Relaxed structures: LaW2Si2C

In LaW2Si2C, every W atom was replaced by V, Nb, Mo or Ta. Each began in the structure of LaW2Si2C, and the atoms and the lattice relaxed within its symmetry.

LaW2Si2C (P4/mmm), relaxed in PBEsol (VASP):
{"group": "P4/mmm", "cell": {"a": 4.207, "c": 5.443}, "sites": [["C", "1b", 0, 0, 0.5], ["La", "1a", 0, 0, 0], ["Si", "2h", 0.5, 0.5, 0.2225], ["W", "2e", 0, 0.5, 0.5]]}

LaW2Si2C (P4/mmm), relaxed in rVV10 (Quantum ESPRESSO):
{"group": "P4/mmm", "cell": {"a": 4.265, "c": 5.526}, "sites": [["C", "1b", 0, 0, 0.5], ["La", "1a", 0, 0, 0], ["Si", "2h", 0.5, 0.5, 0.2217], ["W", "2e", 0, 0.5, 0.5]]}

LaW2Si2C (P4/mmm), relaxed in vdW-DF2 (VASP):
{"group": "P4/mmm", "cell": {"a": 4.327, "c": 5.608}, "sites": [["C", "1b", 0, 0, 0.5], ["La", "1a", 0, 0, 0], ["Si", "2h", 0.5, 0.5, 0.2222], ["W", "2e", 0, 0.5, 0.5]]}

LaV2Si2C (P4/mmm), relaxed in vdW-DF2 (VASP):
{"group": "P4/mmm", "cell": {"a": 4.156, "c": 5.72}, "sites": [["C", "1b", 0, 0, 0.5], ["La", "1a", 0, 0, 0], ["Si", "2h", 0.5, 0.5, 0.2249], ["V", "2e", 0, 0.5, 0.5]]}

LaNb2Si2C (P4/mmm), relaxed in PBEsol (VASP):
{"group": "P4/mmm", "cell": {"a": 4.281, "c": 5.665}, "sites": [["C", "1b", 0, 0, 0.5], ["La", "1a", 0, 0, 0], ["Nb", "2e", 0, 0.5, 0.5], ["Si", "2h", 0.5, 0.5, 0.2121]]}

LaNb2Si2C (P4/mmm), relaxed in vdW-DF2 (VASP):
{"group": "P4/mmm", "cell": {"a": 4.396, "c": 5.851}, "sites": [["C", "1b", 0, 0, 0.5], ["La", "1a", 0, 0, 0], ["Nb", "2e", 0, 0.5, 0.5], ["Si", "2h", 0.5, 0.5, 0.2095]]}

LaMo2Si2C (P4/mmm), relaxed in PBEsol (VASP):
{"group": "P4/mmm", "cell": {"a": 4.205, "c": 5.432}, "sites": [["C", "1b", 0, 0, 0.5], ["La", "1a", 0, 0, 0], ["Mo", "2e", 0, 0.5, 0.5], ["Si", "2h", 0.5, 0.5, 0.2242]]}

LaMo2Si2C (P4/mmm), relaxed in vdW-DF2 (VASP):
{"group": "P4/mmm", "cell": {"a": 4.331, "c": 5.601}, "sites": [["C", "1b", 0, 0, 0.5], ["La", "1a", 0, 0, 0], ["Mo", "2e", 0, 0.5, 0.5], ["Si", "2h", 0.5, 0.5, 0.2224]]}

LaTa2Si2C (P4/mmm), relaxed in PBEsol (VASP):
{"group": "P4/mmm", "cell": {"a": 4.274, "c": 5.654}, "sites": [["C", "1b", 0, 0, 0.5], ["La", "1a", 0, 0, 0], ["Si", "2h", 0.5, 0.5, 0.2128], ["Ta", "2e", 0, 0.5, 0.5]]}

LaTa2Si2C (P4/mmm), relaxed in rVV10 (Quantum ESPRESSO):
{"group": "P4/mmm", "cell": {"a": 4.329, "c": 5.741}, "sites": [["C", "1b", 0, 0, 0.5], ["La", "1a", 0, 0, 0], ["Si", "2h", 0.5, 0.5, 0.2116], ["Ta", "2e", 0, 0.5, 0.5]]}

LaTa2Si2C (P4/mmm), relaxed in vdW-DF2 (VASP):
{"group": "P4/mmm", "cell": {"a": 4.386, "c": 5.832}, "sites": [["C", "1b", 0, 0, 0.5], ["La", "1a", 0, 0, 0], ["Si", "2h", 0.5, 0.5, 0.2112], ["Ta", "2e", 0, 0.5, 0.5]]}

LaV2Si2C (P4/mmm), held on the lattice of LaW2Si2C, relaxed in r2SCAN (VASP):
{"group": "P4/mmm", "cell": {"a": 4.232, "c": 5.49}, "sites": [["C", "1b", 0, 0, 0.5], ["La", "1a", 0, 0, 0], ["Si", "2h", 0.5, 0.5, 0.2313], ["V", "2e", 0, 0.5, 0.5]]}

LaV2Si2C (P4/mmm), held on the lattice of LaW2Si2C, relaxed in PBEsol (VASP):
{"group": "P4/mmm", "cell": {"a": 4.207, "c": 5.443}, "sites": [["C", "1b", 0, 0, 0.5], ["La", "1a", 0, 0, 0], ["Si", "2h", 0.5, 0.5, 0.2306], ["V", "2e", 0, 0.5, 0.5]]}

LaV2Si2C (P4/mmm), held on the lattice of LaW2Si2C, relaxed in vdW-DF2 (VASP):
{"group": "P4/mmm", "cell": {"a": 4.327, "c": 5.608}, "sites": [["C", "1b", 0, 0, 0.5], ["La", "1a", 0, 0, 0], ["Si", "2h", 0.5, 0.5, 0.2285], ["V", "2e", 0, 0.5, 0.5]]}
